Relaxed surfaces of Ta4CoBe (P4/mcc)

Miller indices refer to the conventional cell with roughly a = 6.1 Å, c = 4.9 Å. A slab's termination, or an adsorbate's site, needn't be the most stable one. Unless it was free, the lattice is the bulk crystal's, which may come from another functional.

A (211) slab (6 Be, 6 Co and 24 Ta atoms), relaxed in RPBE:
36
Lattice="7.8957 0 0 1.5892 9.8621 0 0 0 20.8985" pbc="T T F"
Co 8.709 6.798 7.48
Be 7.828 1.938 7.555
Ta 3.916 3.782 7.882
Ta 4.626 8.693 7.855
Ta 5.472 0.984 8.115
Ta 0.869 4.374 8.14
Ta 6.245 5.939 8.082
Ta 1.657 9.278 8.165
Ta 2.357 1.622 8.473
Ta 3.188 6.421 8.471
Co 7.083 8.351 8.465
Be 6.396 3.406 8.578
Co 5.523 9.858 9.785
Be 4.733 4.945 9.912
Ta 8.688 6.779 10.04
Ta 7.914 1.872 10.079
Ta 4.832 2.443 10.432
Ta 2.363 4.075 10.427
Ta 5.558 7.291 10.471
Ta 3.089 8.923 10.467
Ta 7.903 9.494 10.82
Ta 7.128 4.587 10.859
Be 3.188 6.421 10.987
Co 2.397 1.508 11.114
Be 1.525 7.96 12.32
Co 0.838 3.015 12.433
Ta 4.733 4.945 12.427
Ta 5.564 9.744 12.425
Ta 6.264 2.088 12.734
Ta 0.859 0.52 12.783
Ta 1.676 5.427 12.817
Ta 7.052 6.992 12.758
Ta 3.295 2.673 13.044
Ta 4.005 7.584 13.016
Be 7.989 9.429 13.344
Co 7.107 4.568 13.419

A (211) slab with O added as an adsorbate (6 Be, 6 Co, 1 O and 24 Ta atoms), relaxed in RPBE with the first 20 atoms held:
37
Lattice="7.8957 0 0 1.5892 9.8621 0 0 0 20.8985" pbc="T T F"
Co 8.709 6.798 6.23
Be 7.828 1.938 6.305
Ta 3.916 3.782 6.632
Ta 4.626 8.693 6.605
Ta 6.245 5.939 6.832
Ta 5.472 0.984 6.865
Ta 0.869 4.374 6.89
Ta 1.657 9.278 6.915
Ta 2.357 1.622 7.223
Ta 3.188 6.421 7.221
Co 7.083 8.351 7.215
Be 6.396 3.406 7.328
Co 5.523 9.858 8.535
Be 4.733 4.945 8.662
Ta 7.914 1.872 8.829
Ta 8.688 6.779 8.79
Ta 4.832 2.443 9.182
Ta 2.363 4.075 9.177
Ta 5.558 7.291 9.221
Ta 3.089 8.923 9.217
Ta 7.128 4.581 9.603
Ta 7.908 9.506 9.595
Be 3.176 6.426 9.753
Co 2.429 1.503 9.884
Be 1.571 7.913 11.039
Co 0.815 3.023 11.17
Ta 4.731 4.942 11.169
Ta 5.582 9.698 11.199
Ta 0.862 0.543 11.513
Ta 6.245 2.019 11.489
Ta 7.041 6.936 11.496
Ta 1.679 5.405 11.582
Ta 4.006 7.561 11.791
Ta 3.23 2.703 11.857
Be 8.126 9.238 12.098
Co 7.096 4.544 12.174
O 4.579 1.37 12.562

A (211) slab with O added as an adsorbate (6 Be, 6 Co, 1 O and 24 Ta atoms), relaxed in RPBE with the first 20 atoms held:
37
Lattice="7.8957 0 0 1.5892 9.8621 0 0 0 20.8985" pbc="T T F"
Co 8.709 6.798 6.23
Be 7.828 1.938 6.305
Ta 3.916 3.782 6.632
Ta 4.626 8.693 6.605
Ta 6.245 5.939 6.832
Ta 5.472 0.984 6.865
Ta 0.869 4.374 6.89
Ta 1.657 9.278 6.915
Ta 2.357 1.622 7.223
Ta 3.188 6.421 7.221
Co 7.083 8.351 7.215
Be 6.396 3.406 7.328
Co 5.523 9.858 8.535
Be 4.733 4.945 8.662
Ta 7.914 1.872 8.829
Ta 8.688 6.779 8.79
Ta 4.832 2.443 9.182
Ta 2.363 4.075 9.177
Ta 5.558 7.291 9.221
Ta 3.089 8.923 9.217
Ta 7.118 4.586 9.597
Ta 7.912 9.484 9.574
Be 3.183 6.425 9.747
Co 2.397 1.503 9.833
Be 1.554 7.943 11.048
Co 0.834 3.036 11.119
Ta 5.553 9.748 11.126
Ta 4.731 4.936 11.178
Ta 7.081 6.979 11.477
Ta 0.898 0.495 11.633
Ta 6.258 2.122 11.61
Ta 1.693 5.41 11.586
Ta 3.292 2.654 11.766
Ta 4.02 7.59 11.763
Co 7.108 4.571 12.151
Be 7.975 9.392 12.235
O 7.167 0.742 12.859
